Relaxed point defects in Ga3Te2Se (Cmcm)

Each is one defect in a periodic cell, named by the atoms that it adds and removes. Nearby atoms may have rearranged, and its site needn't be the most stable one. Unless it was free, the lattice is the bulk crystal's, which may come from another functional.

Ga in place of one Se atom (Ga37Se11Te24, charge -3), loosely relaxed in r2SCAN+rVV10:
72
Lattice="5.9531 10.3089 0 5.9531 -10.3089 0 0 0 -16.6532" pbc="T T T"
Ga 5.941 -8.027 -15.755
Te 3.923 -4.567 -14.9
Te 7.912 -4.558 -14.91
Te 1.929 -1.186 -14.907
Te 9.89 -1.191 -14.9
Se 5.91 -1.132 -14.873
Te 3.961 2.326 -14.889
Te 7.866 2.311 -14.887
Se 5.919 5.738 -14.824
Ga 5.904 -9.813 -13.994
Ga 4.402 -7.152 -14.019
Ga 7.45 -7.11 -14.001
Ga 5.917 -3.315 -13.72
Ga 4.012 -0.051 -13.731
Ga 7.808 -0.056 -13.725
Ga 5.921 3.552 -13.662
Ga 4.018 6.799 -13.654
Ga 7.825 6.813 -13.664
Ga 5.924 -10.15 -11.514
Ga 4.114 -6.974 -11.525
Ga 7.724 -6.942 -11.506
Ga 5.924 -3.298 -11.286
Ga 4.026 -0.066 -11.293
Ga 7.803 -0.074 -11.289
Ga 5.924 3.562 -11.25
Ga 4.048 6.792 -11.223
Ga 7.802 6.799 -11.242
Se 5.924 -8.039 -10.156
Te 3.966 -4.627 -10.084
Te 7.878 -4.615 -10.051
Te 1.907 -1.128 -10.065
Se 5.91 -1.127 -10.086
Te 9.934 -1.122 -10.071
Te 3.894 2.307 -10.097
Te 7.946 2.295 -10.094
Se 5.93 5.722 -10.02
Te 3.975 -2.306 -6.659
Te 7.929 -2.322 -6.677
Te 1.963 1.145 -6.566
Se 5.96 1.161 -6.568
Te 9.952 1.158 -6.587
Te 3.973 4.569 -6.567
Se 5.953 -5.765 -6.495
Te 7.96 4.57 -6.543
Se 5.956 8.039 -6.478
Ga 5.952 -3.554 -5.366
Ga 4.096 0.045 -5.389
Ga 7.831 0.034 -5.38
Ga 4.044 6.943 -5.353
Ga 4.094 -6.835 -5.261
Ga 7.832 -6.819 -5.287
Ga 5.959 3.302 -5.329
Ga 7.857 6.949 -5.335
Ga 5.942 10.212 -5.27
Ga 4.099 0.032 -2.961
Ga 5.989 -3.593 -2.929
Ga 7.935 0.065 -2.938
Ga 5.977 3.283 -2.904
Ga 4.065 6.932 -2.919
Ga 7.874 6.936 -2.904
Ga 4.106 -6.84 -2.811
Ga 7.851 -6.83 -2.841
Ga 5.962 10.22 -2.83
Se 5.987 1.107 -1.766
Te 4.021 -2.3 -1.675
Te 7.938 -2.293 -1.676
Te 4.019 4.582 -1.653
Se 5.966 7.997 -1.748
Se 5.986 -5.749 -1.637
Te 2.062 1.108 -1.627
Te 7.93 4.582 -1.64
Te 9.959 1.146 -1.506

Ga in place of one Se atom (Ga37Se11Te24, charge +2, atomic moments summing to 0.6 μB), relaxed in r2SCAN+rVV10:
72
Lattice="5.9531 10.3089 0 5.9531 -10.3089 0 0 0 -16.6532" pbc="T T T"
Ga 5.219 -7.665 -16.113
Te 3.956 -4.565 -14.976
Se 6.015 -1.193 -14.974
Te 1.988 -1.123 -14.992
Te 3.97 2.241 -14.999
Te 7.904 2.285 -14.995
Se 5.932 5.736 -14.959
Te 7.863 -4.771 -14.946
Te 10.058 -1.012 -14.944
Ga 7.682 -7.289 -13.756
Ga 5.986 -3.341 -13.751
Ga 4.147 -0.118 -13.779
Ga 7.858 -0.09 -13.765
Ga 5.89 3.582 -13.759
Ga 4.056 6.804 -13.791
Ga 6.164 -9.873 -13.737
Ga 9.867 3.448 -13.658
Ga 7.762 6.833 -13.74
Ga 5.992 -10.183 -11.288
Ga 7.83 -6.987 -11.294
Ga 5.97 -3.318 -11.328
Ga 4.126 -0.107 -11.337
Ga 7.835 -0.085 -11.334
Ga 5.96 3.546 -11.33
Ga 4.07 6.804 -11.341
Ga 7.837 6.793 -11.311
Ga 4.139 -6.998 -11.202
Se 5.943 5.715 -10.169
Te 3.987 -4.598 -10.088
Te 7.944 -4.614 -10.109
Te 2.016 -1.17 -10.081
Se 5.987 -1.172 -10.12
Te 9.946 -1.157 -10.105
Te 4.003 2.254 -10.095
Te 7.923 2.27 -10.08
Se 5.984 -8.047 -10.036
Te 1.986 1.142 -6.563
Te 9.923 1.138 -6.566
Te 3.972 4.587 -6.57
Te 7.901 4.587 -6.601
Se 5.965 -5.724 -6.502
Te 3.982 -2.283 -6.538
Te 7.918 -2.302 -6.549
Se 5.946 1.137 -6.478
Se 5.953 8.018 -6.499
Ga 4.051 -6.794 -5.386
Ga 7.835 -6.81 -5.325
Ga 5.947 -3.573 -5.297
Ga 4.063 0.068 -5.292
Ga 7.832 0.056 -5.319
Ga 5.947 3.316 -5.319
Ga 4.073 6.937 -5.318
Ga 7.829 6.93 -5.323
Ga 5.957 10.186 -5.333
Ga 4.025 -6.771 -2.963
Ga 7.865 -6.814 -2.886
Ga 5.953 -3.534 -2.856
Ga 7.74 0.002 -2.872
Ga 5.95 3.31 -2.891
Ga 4.076 6.937 -2.885
Ga 7.84 6.931 -2.888
Ga 6.013 10.135 -2.905
Ga 4.078 0.05 -2.844
Se 5.929 -5.785 -1.713
Te 9.95 1.149 -1.749
Se 5.943 1.152 -1.666
Se 5.963 7.998 -1.69
Te 3.973 -2.3 -1.605
Te 7.94 -2.318 -1.592
Te 1.948 1.159 -1.608
Te 3.99 4.588 -1.632
Te 7.924 4.578 -1.638

Ga in place of one Se atom (Ga37Se11Te24, charge -2, atomic moments summing to 0.6 μB), loosely relaxed in r2SCAN+rVV10:
72
Lattice="5.9531 10.3089 0 5.9531 -10.3089 0 0 0 -16.6532" pbc="T T T"
Ga 5.918 -7.859 -15.749
Te 3.91 -4.629 -14.894
Te 7.912 -4.634 -14.907
Se 5.907 -1.204 -14.911
Te 1.884 -1.1 -14.896
Te 9.928 -1.097 -14.902
Te 4.021 2.286 -14.929
Te 7.806 2.279 -14.927
Se 5.913 5.747 -14.871
Ga 4.247 -7.251 -13.941
Ga 7.596 -7.252 -13.924
Ga 5.919 -9.701 -13.801
Ga 5.915 -3.376 -13.732
Ga 4.05 -0.087 -13.743
Ga 7.768 -0.087 -13.746
Ga 5.918 3.584 -13.666
Ga 4.03 6.83 -13.703
Ga 7.802 6.838 -13.704
Ga 4.078 -6.989 -11.459
Ga 5.918 -10.14 -11.372
Ga 7.755 -6.986 -11.442
Ga 5.919 -3.323 -11.308
Ga 4.05 -0.076 -11.303
Ga 7.778 -0.08 -11.309
Ga 5.918 3.569 -11.253
Ga 4.045 6.811 -11.269
Ga 7.786 6.814 -11.275
Se 5.913 -8.002 -10.089
Te 3.941 -4.622 -10.104
Te 7.895 -4.626 -10.092
Se 5.913 -1.163 -10.097
Te 1.932 -1.133 -10.054
Te 9.898 -1.127 -10.061
Te 3.925 2.285 -10.073
Te 7.912 2.275 -10.081
Se 5.916 5.737 -10.055
Te 3.987 -2.304 -6.638
Te 7.942 -2.31 -6.637
Te 1.975 1.147 -6.574
Te 9.959 1.156 -6.596
Te 3.989 4.577 -6.576
Te 7.951 4.578 -6.568
Se 5.965 -5.745 -6.51
Se 5.972 1.149 -6.542
Se 5.97 8.028 -6.495
Ga 5.961 -3.553 -5.355
Ga 4.093 0.045 -5.375
Ga 7.853 0.048 -5.369
Ga 4.092 -6.82 -5.309
Ga 7.842 -6.809 -5.311
Ga 5.969 3.306 -5.33
Ga 4.072 6.939 -5.342
Ga 7.862 6.943 -5.332
Ga 5.956 10.2 -5.3
Ga 4.106 -6.818 -2.867
Ga 7.855 -6.816 -2.869
Ga 5.988 -3.556 -2.923
Ga 4.099 0.037 -2.945
Ga 7.887 0.048 -2.932
Ga 5.983 3.297 -2.905
Ga 4.077 6.933 -2.908
Ga 7.875 6.938 -2.897
Ga 5.971 10.205 -2.864
Se 5.982 1.118 -1.756
Se 5.982 -5.722 -1.687
Te 4.017 -2.291 -1.655
Te 7.951 -2.291 -1.652
Te 4.016 4.58 -1.653
Se 5.973 8.005 -1.738
Te 2.043 1.125 -1.645
Te 9.942 1.147 -1.598
Te 7.947 4.579 -1.648

Te in place of one Ga atom (Ga35Se12Te25, charge +1), relaxed in r2SCAN+rVV10:
72
Lattice="5.9531 10.3089 0 5.9531 -10.3089 0 0 0 -16.6532" pbc="T T T"
Se 5.5 -8.555 -15.033
Te 4.109 -4.688 -15.003
Te 9.854 -1.212 -15.018
Te 7.731 2.273 -14.953
Te 8.199 -4.184 -14.942
Te 1.962 -1.214 -14.947
Se 5.88 -1.09 -14.886
Te 3.942 2.369 -14.906
Se 6.014 5.767 -14.84
Te 7.487 -6.811 -13.875
Ga 9.954 3.234 -13.764
Ga 5.987 -3.272 -13.737
Ga 3.993 -0.077 -13.669
Ga 7.813 -0.092 -13.707
Ga 7.988 6.739 -13.705
Ga 11.83 -0.128 -13.62
Ga 5.926 3.654 -13.597
Ga 4.263 6.903 -13.534
Ga 4.066 -6.977 -11.325
Ga 5.961 -3.322 -11.312
Ga 7.851 -0.101 -11.268
Ga 7.912 6.777 -11.259
Ga 4.062 -0.091 -11.245
Ga -0.001 0 -11.21
Ga 1.946 3.352 -11.192
Ga 5.989 3.585 -11.189
Ga 4.171 6.853 -11.124
Se 5.969 -8.063 -10.173
Te 7.955 -4.584 -10.061
Se 5.951 -1.169 -10.099
Te 4.046 -4.643 -10.036
Te 2.008 -1.196 -9.97
Te 4.011 2.27 -10.007
Te 7.956 2.256 -10.022
Se 6.041 5.736 -10.001
Te 9.91 -1.124 -9.894
Se 5.97 -5.716 -6.583
Te 3.991 -2.267 -6.63
Te 7.925 -2.277 -6.627
Te 1.971 1.166 -6.64
Se 5.944 1.169 -6.603
Te 9.948 1.178 -6.628
Te 3.984 4.617 -6.633
Te 7.937 4.602 -6.622
Se 5.963 8.039 -6.576
Ga 4.089 -6.777 -5.389
Ga 7.843 -6.788 -5.393
Ga 5.953 -3.555 -5.39
Ga 4.073 0.092 -5.401
Ga 7.822 0.1 -5.426
Ga 5.955 3.329 -5.397
Ga 4.083 6.969 -5.39
Ga 7.84 6.964 -5.388
Ga 5.96 10.202 -5.384
Ga 4.078 -6.77 -2.959
Ga 7.841 -6.779 -2.961
Ga 5.953 -3.559 -2.969
Ga 4.068 0.086 -2.969
Ga 7.812 0.098 -3.001
Ga 5.962 3.334 -2.971
Ga 4.081 6.967 -2.96
Ga 7.839 6.96 -2.955
Ga 5.955 10.203 -2.96
Se 5.967 -5.717 -1.761
Te 7.917 -2.255 -1.756
Se 5.945 1.166 -1.786
Te 9.908 1.171 -1.762
Se 5.96 8.036 -1.773
Te 3.994 -2.27 -1.726
Te 1.977 1.175 -1.718
Te 3.993 4.609 -1.724
Te 7.931 4.605 -1.71

Te in place of one Ga atom (Ga35Se12Te25, charge -1), loosely relaxed in r2SCAN+rVV10:
72
Lattice="5.9531 10.3089 0 5.9531 -10.3089 0 0 0 -16.6532" pbc="T T T"
Se 5.955 -7.576 -15.405
Te 1.979 -1.184 -15.226
Te 3.918 -4.493 -14.97
Te 3.967 2.303 -14.978
Te 8.001 -4.457 -14.939
Se 5.964 -1.112 -14.898
Te 7.962 2.263 -14.937
Te 10.09 -1.154 -14.818
Se 5.939 5.723 -14.843
Ga 4.204 -6.903 -13.886
Ga 7.711 -6.922 -13.927
Ga 3.909 -0.129 -13.857
Ga 5.927 -3.287 -13.765
Ga 7.816 6.969 -13.784
Ga 7.86 -0.105 -13.71
Ga 5.962 3.527 -13.733
Ga 4.116 6.794 -13.587
Te 11.406 0.518 -13.049
Ga 7.729 -7.039 -11.461
Ga 4.11 -6.995 -11.435
Ga 3.953 -0.111 -11.401
Ga 5.912 -3.319 -11.342
Ga 7.849 -0.134 -11.271
Ga 5.949 3.513 -11.321
Ga 7.801 6.807 -11.337
Ga 4.036 6.724 -11.158
Ga 11.748 -0.134 -10.642
Se 5.858 -1.145 -10.166
Te 3.906 2.262 -10.172
Te 7.83 -4.712 -10.11
Te 3.955 -4.624 -10.123
Te 7.965 2.258 -10.123
Se 5.976 5.663 -10.085
Se 5.924 -8.026 -10.038
Te 2.046 -1.267 -9.865
Te 9.672 -1.35 -9.705
Se 5.98 -5.734 -6.555
Te 4.025 -2.299 -6.613
Te 7.922 -2.319 -6.576
Te 2.01 1.142 -6.618
Se 5.986 1.14 -6.569
Te 9.968 1.143 -6.617
Te 4.014 4.583 -6.641
Te 7.966 4.581 -6.607
Se 6 8.01 -6.531
Ga 4.11 -6.813 -5.364
Ga 7.87 -6.803 -5.381
Ga 4.109 0.054 -5.376
Ga 7.862 0.063 -5.379
Ga 5.982 3.309 -5.377
Ga 4.103 6.927 -5.378
Ga 5.991 10.187 -5.359
Ga 5.97 -3.577 -5.343
Ga 7.89 6.935 -5.348
Ga 5.994 3.32 -2.95
Ga 4.124 -6.792 -2.932
Ga 7.873 -6.785 -2.947
Ga 5.978 -3.532 -2.943
Ga 1.948 -3.356 -2.911
Ga 4.111 0.056 -2.944
Ga 7.888 0.081 -2.949
Ga 4.111 6.934 -2.949
Ga 6.004 10.193 -2.933
Se 6.001 -5.694 -1.773
Se 5.997 1.148 -1.777
Se 5.985 8.016 -1.767
Te 4.046 -2.277 -1.664
Te 7.984 -2.269 -1.7
Te 2.027 1.166 -1.706
Te 9.98 1.156 -1.696
Te 4.024 4.59 -1.695
Te 7.97 4.582 -1.689

Te in place of one Ga atom (Ga35Se12Te25, charge -3), relaxed in r2SCAN+rVV10:
72
Lattice="5.9531 10.3089 0 5.9531 -10.3089 0 0 0 -16.6532" pbc="T T T"
Te 4.184 2.219 -15.497
Se 5.694 -8.079 -15.403
Te 7.922 -4.62 -15.156
Te 3.982 -4.549 -14.929
Se 5.943 -1.154 -14.894
Te 1.957 -1.061 -14.875
Te 10 -1.131 -14.895
Te 7.916 2.329 -14.863
Se 5.909 5.745 -14.874
Ga 4.235 -7.003 -13.858
Ga 6.012 -9.824 -13.772
Ga 9.853 -3.544 -13.824
Ga 6.11 -3.369 -13.823
Ga 7.848 -0.089 -13.778
Ga 4.105 0.185 -13.839
Ga 5.747 3.481 -13.842
Ga 7.806 6.84 -13.761
Te 2.071 2.721 -12.912
Ga 4.197 -6.966 -11.385
Ga 6.006 -3.341 -11.379
Ga 4.071 0.149 -11.382
Ga 5.788 3.509 -11.371
Ga 3.983 6.758 -11.375
Ga 5.897 -10.021 -11.339
Ga 7.818 -0.091 -11.345
Ga 7.808 6.833 -11.35
Ga 1.892 3.224 -10.519
Se 5.913 -1.156 -10.201
Te 1.966 -1.063 -10.199
Te 7.923 2.322 -10.204
Se 5.917 5.722 -10.206
Te 3.975 -4.572 -10.149
Te 9.922 -1.179 -10.118
Te 7.911 -4.512 -9.878
Se 5.723 -8.071 -9.741
Te 4.208 2.222 -9.617
Te 7.919 -2.297 -6.651
Te 9.918 1.157 -6.663
Te 3.992 -2.277 -6.618
Te 1.978 1.15 -6.569
Te 3.993 4.593 -6.581
Te 7.931 4.601 -6.618
Se 5.957 -5.729 -6.514
Se 5.984 1.138 -6.54
Se 5.952 8.029 -6.542
Ga 4.061 -6.823 -5.359
Ga 7.867 0.042 -5.377
Ga 4.104 0.072 -5.35
Ga 5.977 3.305 -5.351
Ga 4.053 6.967 -5.356
Ga 7.84 6.959 -5.362
Ga 5.912 10.206 -5.354
Ga 7.843 -6.796 -5.325
Ga 5.967 -3.542 -5.342
Ga 7.858 0.036 -2.977
Ga 4.071 -6.834 -2.921
Ga 7.846 -6.797 -2.888
Ga 5.982 -3.544 -2.911
Ga 4.093 0.08 -2.924
Ga 5.97 3.307 -2.927
Ga 4.049 6.965 -2.921
Ga 7.844 6.955 -2.929
Ga 5.912 10.211 -2.927
Se 6.001 1.13 -1.767
Se 5.955 8.029 -1.76
Se 5.945 -5.726 -1.746
Te 3.991 -2.274 -1.676
Te 1.97 1.136 -1.692
Te 9.888 1.139 -1.655
Te 4.007 4.603 -1.683
Te 7.938 4.596 -1.681
Te 7.932 -2.273 -1.636

Te in place of one Ga atom (Ga35Se12Te25, charge -5), relaxed in r2SCAN+rVV10:
72
Lattice="5.9531 10.3089 0 5.9531 -10.3089 0 0 0 -16.6532" pbc="T T T"
Se 5.828 -7.635 -15.41
Te 2.029 -1.245 -15.447
Te 9.88 -1.137 -15.195
Se 5.889 -1.099 -14.854
Te 3.816 2.3 -14.854
Te 7.836 2.303 -14.91
Te 7.896 -4.643 -14.827
Te 3.84 -4.541 -14.844
Se 5.853 5.779 -14.838
Ga 4.155 -7.003 -13.848
Ga 5.92 -3.294 -13.77
Ga 9.907 -3.308 -13.793
Ga 3.786 -0.174 -13.837
Ga 7.932 -0.145 -13.82
Ga 7.723 7.065 -13.805
Ga 7.459 -7.252 -13.685
Ga 5.854 3.586 -13.725
Te 0.385 0.355 -12.899
Ga 4.141 -7 -11.376
Ga 3.825 -0.104 -11.372
Ga 7.857 -0.06 -11.363
Ga 7.622 -6.9 -11.273
Ga 5.893 -3.24 -11.349
Ga 5.876 3.614 -11.336
Ga 4.031 6.968 -11.341
Ga 7.727 7.021 -11.34
Ga 5.99 -10.06 -10.476
Te 3.881 -4.551 -10.205
Se 5.879 -1.057 -10.205
Te 3.876 2.309 -10.174
Se 5.894 5.799 -10.176
Te 7.884 -4.484 -10.092
Te 7.887 2.323 -10.145
Te 9.789 -1.137 -9.798
Se 5.853 -7.722 -9.693
Te 2.092 -1.228 -9.623
Te 2.202 1.267 -6.883
Se 6.037 7.815 -6.724
Se 6.018 -5.736 -6.56
Te 4.072 -2.326 -6.613
Te 8.038 -2.283 -6.559
Te 8.087 4.461 -6.594
Te 4.077 4.571 -6.626
Te 10.309 0.998 -6.459
Se 6.19 1.081 -6.501
Ga 4.126 0.102 -5.477
Ga 7.93 -6.847 -5.445
Ga 6.055 -3.574 -5.386
Ga 6.053 3.266 -5.39
Ga 4.222 6.93 -5.37
Ga 7.889 6.878 -5.42
Ga 4.227 -6.949 -5.326
Ga 8.13 0.072 -5.269
Ga 0.766 -0.492 -5.183
Ga 3.893 0.054 -3.051
Ga 7.812 -6.899 -3.007
Ga 6.006 -3.546 -3.009
Ga 11.403 -0.343 -3.007
Ga 5.966 3.272 -2.966
Ga 7.8 6.962 -2.982
Ga 4.107 -6.868 -2.885
Ga 4.141 6.905 -2.926
Ga 7.913 0.107 -2.833
Se 6.008 -5.7 -1.818
Te 4.009 -2.31 -1.799
Te 1.783 1.061 -1.817
Se 5.841 1.092 -1.843
Te 7.967 -2.325 -1.707
Te 3.956 4.506 -1.748
Te 7.942 4.575 -1.745
Se 5.983 7.838 -1.615
Te 9.811 1.269 -1.38

Te in place of one Ga atom (Ga35Se12Te25, charge -2, atomic moments summing to 0.6 μB), loosely relaxed in r2SCAN+rVV10:
72
Lattice="5.9531 10.3089 0 5.9531 -10.3089 0 0 0 -16.6532" pbc="T T T"
Se 5.932 -7.623 -15.431
Te 2.002 -1.232 -15.314
Te 9.941 -1.21 -15.098
Te 3.91 -4.564 -14.903
Te 7.948 -4.547 -14.91
Se 5.938 -1.125 -14.885
Te 3.926 2.277 -14.915
Te 7.949 2.257 -14.907
Se 5.929 5.723 -14.852
Ga 7.629 -7.002 -13.861
Ga 3.876 -0.178 -13.852
Ga 4.237 -7.03 -13.822
Ga 5.917 -3.303 -13.764
Ga 7.926 -0.156 -13.773
Ga 7.805 6.972 -13.796
Ga 5.942 3.534 -13.733
Ga 4.064 6.885 -13.717
Te 5.735 -9.838 -13.037
Ga 4.151 -7.008 -11.371
Ga 7.657 -7.033 -11.394
Ga 3.922 -0.134 -11.388
Ga 5.915 -3.311 -11.343
Ga 7.887 -0.134 -11.325
Ga 5.932 3.53 -11.329
Ga 4.044 6.829 -11.273
Ga 7.778 6.876 -11.339
Ga 11.807 0.029 -10.605
Se 5.888 -1.125 -10.199
Te 3.892 2.263 -10.183
Te 3.929 -4.592 -10.139
Te 7.881 -4.642 -10.139
Te 7.941 2.256 -10.135
Se 5.935 5.703 -10.144
Se 5.909 -7.909 -9.838
Te 2.049 -1.248 -9.791
Te 9.72 -1.294 -9.734
Se 5.994 -5.734 -6.572
Te 4.038 -2.298 -6.615
Te 7.937 -2.312 -6.61
Te 2.021 1.144 -6.6
Te 9.968 1.145 -6.606
Te 4.021 4.586 -6.644
Te 7.968 4.583 -6.614
Se 5.99 1.137 -6.546
Se 6.002 8.014 -6.514
Ga 4.122 -6.801 -5.372
Ga 7.877 -6.793 -5.378
Ga 5.988 -3.578 -5.357
Ga 4.113 0.045 -5.354
Ga 7.871 0.046 -5.368
Ga 5.986 3.314 -5.37
Ga 4.093 6.931 -5.373
Ga 1.95 -3.371 -5.347
Ga 5.995 10.193 -5.345
Ga 5.971 -3.532 -2.959
Ga 4.127 -6.794 -2.936
Ga 7.875 -6.783 -2.942
Ga 1.957 -3.356 -2.908
Ga 4.111 0.04 -2.921
Ga 7.886 0.058 -2.934
Ga 5.998 3.319 -2.943
Ga 4.09 6.937 -2.94
Ga 6.006 10.195 -2.919
Se 6 -5.695 -1.775
Se 5.999 1.145 -1.767
Se 5.986 8.007 -1.775
Te 7.958 -2.289 -1.682
Te 2.032 1.166 -1.694
Te 9.975 1.157 -1.694
Te 4.029 4.588 -1.686
Te 7.975 4.581 -1.685
Te 4.051 -2.294 -1.636

Se in place of one Ga atom (Ga35Se13Te24, charge +1), loosely relaxed in r2SCAN+rVV10:
72
Lattice="5.9531 10.3089 0 5.9531 -10.3089 0 0 0 -16.6532" pbc="T T T"
Se 6.077 -7.538 -15.024
Te 3.912 -4.481 -14.987
Te 7.936 -4.495 -15.008
Te 8.011 2.23 -14.986
Te 3.969 2.309 -14.971
Te 9.784 -1.497 -14.913
Te 1.887 -1.22 -14.92
Se 5.886 -1.133 -14.879
Se 5.949 5.631 -14.848
Ga 4.11 -6.845 -13.78
Se 11.768 0.121 -13.831
Ga 7.898 -6.812 -13.692
Ga 5.932 -3.313 -13.699
Ga 7.811 -0.104 -13.708
Ga 4.035 -0.011 -13.695
Ga 6.013 3.446 -13.698
Ga 4.077 6.608 -13.575
Ga 7.778 6.731 -13.631
Ga 4.048 -6.93 -11.353
Ga 7.911 -6.914 -11.279
Ga 5.959 -3.347 -11.267
Ga 4.068 -0.072 -11.266
Ga 7.815 -0.103 -11.285
Ga 0.012 -0.012 -11.296
Ga 5.992 3.489 -11.261
Ga 4.06 6.68 -11.162
Ga 7.84 6.732 -11.213
Se 5.965 -8.095 -10.293
Se 5.936 -1.162 -10.097
Te 9.931 -1.201 -10.073
Te 4 -4.628 -10.001
Te 1.976 -1.19 -10.042
Te 7.981 2.23 -10.034
Te 3.994 2.259 -10.005
Se 5.976 5.654 -10.031
Te 7.886 -4.621 -9.928
Te 3.975 -2.258 -6.64
Te 7.938 -2.26 -6.628
Te 1.974 1.175 -6.626
Se 5.965 1.164 -6.563
Te 9.95 1.172 -6.628
Te 3.99 4.604 -6.608
Te 7.934 4.598 -6.607
Se 5.957 8.028 -6.568
Se 5.953 -5.703 -6.537
Ga 4.073 -6.793 -5.367
Ga 7.839 -6.784 -5.374
Ga 5.951 -3.518 -5.385
Ga 4.075 0.091 -5.389
Ga 7.847 0.094 -5.383
Ga 5.958 3.326 -5.367
Ga 4.074 6.961 -5.379
Ga 7.839 6.96 -5.383
Ga 5.961 10.197 -5.38
Ga 5.951 -3.523 -2.955
Ga 4.075 0.098 -2.956
Ga 5.969 10.196 -2.955
Ga 4.084 -6.79 -2.94
Ga 7.839 -6.786 -2.945
Ga 7.856 0.098 -2.95
Ga 5.963 3.33 -2.944
Ga 4.082 6.963 -2.948
Ga 7.836 6.956 -2.949
Se 5.963 -5.688 -1.777
Se 5.965 1.156 -1.77
Se 5.963 8.033 -1.76
Te 7.932 -2.26 -1.721
Te 3.969 -2.249 -1.702
Te 1.979 1.166 -1.698
Te 9.965 1.161 -1.692
Te 3.987 4.61 -1.712
Te 7.939 4.603 -1.701

Se in place of one Ga atom (Ga35Se13Te24, charge -1), loosely relaxed in r2SCAN+rVV10:
72
Lattice="5.9531 10.3089 0 5.9531 -10.3089 0 0 0 -16.6532" pbc="T T T"
Se 5.955 -7.633 -15.357
Te 1.897 -1.147 -15.117
Te 3.916 -4.522 -14.964
Te 3.962 2.302 -14.978
Te 7.995 -4.443 -14.925
Se 5.933 -1.128 -14.91
Te 7.938 2.252 -14.927
Se 5.922 5.728 -14.846
Te 10.112 -1.107 -14.696
Ga 4.196 -6.946 -13.868
Ga 7.706 -6.933 -13.915
Ga 5.907 -3.294 -13.754
Ga 3.901 -0.121 -13.847
Ga 7.816 6.942 -13.782
Ga 7.8 -0.113 -13.701
Ga 5.946 3.534 -13.727
Ga 4.115 6.787 -13.562
Se 11.204 0.516 -13.032
Ga 7.721 -7.034 -11.454
Ga 4.075 -6.982 -11.421
Ga 3.953 -0.092 -11.401
Ga 5.884 -3.322 -11.33
Ga 7.787 -0.127 -11.264
Ga 5.92 3.518 -11.311
Ga 7.772 6.775 -11.342
Ga 4.015 6.709 -11.142
Ga 11.685 -0.079 -10.81
Se 5.894 -8.036 -10.07
Te 7.804 -4.715 -10.092
Te 3.927 -4.624 -10.103
Se 5.82 -1.152 -10.14
Te 3.888 2.268 -10.146
Te 7.93 2.262 -10.105
Se 5.952 5.658 -10.059
Te 1.959 -1.234 -9.973
Te 9.676 -1.317 -9.759
Te 4.003 -2.274 -6.617
Te 7.912 -2.297 -6.567
Te 1.998 1.167 -6.612
Se 5.976 1.161 -6.564
Te 9.967 1.172 -6.606
Te 4.004 4.601 -6.632
Te 7.963 4.603 -6.593
Se 5.971 -5.712 -6.545
Se 5.994 8.03 -6.532
Ga 7.861 -6.781 -5.369
Ga 4.096 0.079 -5.373
Ga 7.856 0.09 -5.378
Ga 5.975 3.33 -5.371
Ga 4.098 6.949 -5.375
Ga 5.986 10.203 -5.351
Ga 4.106 -6.787 -5.345
Ga 5.948 -3.553 -5.336
Ga 7.877 6.96 -5.338
Ga 4.117 -6.78 -2.914
Ga 7.867 -6.772 -2.936
Ga 5.972 -3.514 -2.93
Ga 1.934 -3.339 -2.901
Ga 4.101 0.08 -2.94
Ga 7.88 0.095 -2.948
Ga 5.988 3.336 -2.945
Ga 4.109 6.955 -2.947
Ga 5.998 10.212 -2.926
Se 5.997 -5.678 -1.76
Se 5.992 1.163 -1.773
Se 5.975 8.037 -1.753
Te 4.03 -2.253 -1.658
Te 7.983 -2.251 -1.692
Te 2.02 1.179 -1.691
Te 9.968 1.164 -1.685
Te 4.019 4.61 -1.692
Te 7.96 4.599 -1.679

Se in place of one Ga atom (Ga35Se13Te24, charge -3), loosely relaxed in r2SCAN+rVV10:
72
Lattice="5.9531 10.3089 0 5.9531 -10.3089 0 0 0 -16.6532" pbc="T T T"
Se 5.731 -7.733 -15.359
Te 2.015 -1.258 -15.443
Te 9.98 -1.037 -15.064
Se 5.912 -1.156 -14.97
Te 7.859 -4.695 -14.905
Te 7.756 2.303 -14.945
Se 5.825 5.749 -14.886
Te 3.809 -4.565 -14.844
Te 3.736 2.247 -14.836
Ga 9.829 -3.34 -13.914
Ga 3.886 -0.247 -13.897
Ga 7.876 -0.139 -13.856
Ga 4.058 -7.016 -13.845
Ga 5.94 -3.341 -13.832
Ga 7.681 7.025 -13.831
Ga 5.764 3.574 -13.744
Ga 7.299 -7.784 -13.567
Se 0.738 0.228 -12.84
Ga 9.93 -3.38 -11.458
Ga 5.863 -3.239 -11.405
Ga 3.802 -0.146 -11.424
Ga 7.764 -0.052 -11.402
Ga 9.984 3.317 -11.369
Ga 7.671 6.983 -11.363
Ga 7.567 -6.882 -11.32
Ga 5.797 3.603 -11.341
Ga 6.011 -10.046 -10.637
Te 3.843 -4.559 -10.243
Te 7.847 -4.508 -10.15
Se 5.856 -1.088 -10.202
Te 3.795 2.271 -10.197
Se 5.815 5.796 -10.204
Te 7.796 2.32 -10.141
Te 9.806 -1.117 -9.978
Se 5.788 -7.781 -9.763
Te 2.037 -1.249 -9.676
Se 6.059 -5.732 -6.566
Te 4.117 -2.316 -6.601
Te 8.036 -2.291 -6.647
Te 2.07 1.125 -6.579
Te 10.008 1.129 -6.59
Te 4.075 4.581 -6.621
Te 8.026 4.581 -6.615
Se 6.05 1.121 -6.519
Se 6.044 8.008 -6.49
Ga 4.183 -6.808 -5.369
Ga 7.929 -6.807 -5.362
Ga 6.098 -3.571 -5.35
Ga 6.049 3.306 -5.359
Ga 2.009 -3.375 -5.345
Ga 0.082 -0.122 -5.318
Ga 4.171 0.028 -5.338
Ga 7.929 0.027 -5.327
Ga 4.138 6.928 -5.336
Ga 4.19 -6.808 -2.934
Ga 7.935 -6.798 -2.927
Ga 6.091 -3.554 -2.946
Ga 2.021 -3.384 -2.91
Ga 0.089 -0.126 -2.888
Ga 4.165 0.026 -2.905
Ga 7.942 0.008 -2.889
Ga 6.05 3.314 -2.934
Ga 4.126 6.924 -2.895
Se 6.06 -5.721 -1.756
Se 6.049 1.138 -1.76
Se 6.051 7.982 -1.771
Te 4.123 -2.326 -1.656
Te 2.078 1.154 -1.68
Te 10.012 1.156 -1.669
Te 4.081 4.565 -1.655
Te 8.032 4.563 -1.676
Te 8.018 -2.317 -1.587
